Relaxed surfaces of LiSbO2 (C2/c)

Miller indices refer to the conventional cell with roughly a = 7.0 Å, b = 8.9 Å, c = 5.3 Å, beta = 130.4°. A slab's termination, or an adsorbate's site, needn't be the most stable one. Unless it was free, the lattice is the bulk crystal's, which may come from another functional.

A (010) slab (6 Li, 12 O and 6 Sb atoms), relaxed in r2SCAN+rVV10:
24
Lattice="5.3154 0 0 -0.803 5.3393 0 0 0 24.7152" pbc="T T F"
Sb 3.987 0 7.142
Li 0.927 2.67 7.702
O 2.327 1.236 7.774
O -0.472 4.104 7.774
O 4.976 1.224 8.363
O 2.195 4.115 8.363
Li 3.585 2.67 8.498
Sb 1.329 0 8.98
Sb 0.927 2.67 11.441
Li 3.987 0 11.958
O 2.601 1.443 12.055
O 4.569 3.896 12.055
O -0.057 1.443 12.66
O 1.911 3.896 12.66
Li 1.329 0 12.757
Sb 3.585 2.67 13.275
Sb 3.987 0 15.735
Li 0.927 2.67 16.217
O 2.318 1.224 16.353
O -0.463 4.115 16.353
O 4.985 1.236 16.941
O 2.185 4.104 16.941
Li 3.585 2.67 17.013
Sb 1.329 0 17.573

A (010) slab (10 Li, 20 O and 10 Sb atoms), relaxed in r2SCAN+rVV10 with the first 16 atoms held:
40
Lattice="5.3154 0 0 -0.803 5.3393 0 0 0 33.2888" pbc="T T F"
O -0.042 1.432 12.684
O 1.897 3.907 12.684
Li 1.329 0 12.779
Sb 3.585 2.67 13.288
Sb 3.987 0 15.714
Li 0.927 2.67 16.223
O 2.299 1.238 16.318
O -0.444 4.102 16.318
O 4.956 1.238 16.971
O 2.214 4.102 16.971
Li 3.585 2.67 17.065
Sb 1.329 0 17.575
Sb 0.927 2.67 20
Li 3.987 0 20.51
O 2.615 1.432 20.605
O 4.555 3.907 20.605
Sb 3.987 0 7.16
Li 0.927 2.67 7.72
O 2.327 1.235 7.792
O -0.472 4.104 7.792
O 4.976 1.224 8.38
O 2.194 4.115 8.38
Li 3.585 2.67 8.513
Sb 1.329 0 8.998
Sb 0.927 2.67 11.461
Li 3.987 0 11.969
O 2.608 1.449 12.064
O 4.562 3.891 12.064
O -0.05 1.449 21.225
O 1.905 3.891 21.225
Li 1.329 0 21.32
Sb 3.585 2.67 21.828
Sb 3.987 0 24.291
Li 0.927 2.67 24.776
O 2.318 1.224 24.908
O -0.463 4.115 24.908
O 4.985 1.235 25.497
O 2.185 4.104 25.497
Li 3.585 2.67 25.569
Sb 1.329 0 26.129
